Relaxed crystal structures

MgZrAu4 (C2/m), relaxed in r2SCAN:
{"group": "C2/m", "cell": {"a": 9.401, "b": 3.543, "c": 7.048, "beta": 111.5}, "sites": [["Mg", "2a", 0, 0, 0], ["Zr", "2c", 0, 0, 0.5], ["Au", "4i", 0.3359, 0, 0.6687], ["Au", "4i", 0.3369, 0, 0.1666]]}

MgZrNiZn3 (R3m), relaxed in r2SCAN:
{"group": "R3m", "cell": {"a": 5.05, "c": 12.459}, "sites": [["Zr", "3a", 0, 0, 0], ["Mg", "3a", 0, 0, 0.2548], ["Ni", "3a", 0, 0, 0.6298], ["Zn", "9b", 0.5003, 0.4997, 0.1294]]}

ZrNi4Au (F-43m), relaxed in r2SCAN:
{"group": "F-43m", "cell": {"a": 6.779}, "sites": [["Zr", "4a", 0, 0, 0], ["Ni", "16e", 0.6244, 0.6244, 0.6244], ["Au", "4c", 0.25, 0.25, 0.25]]}
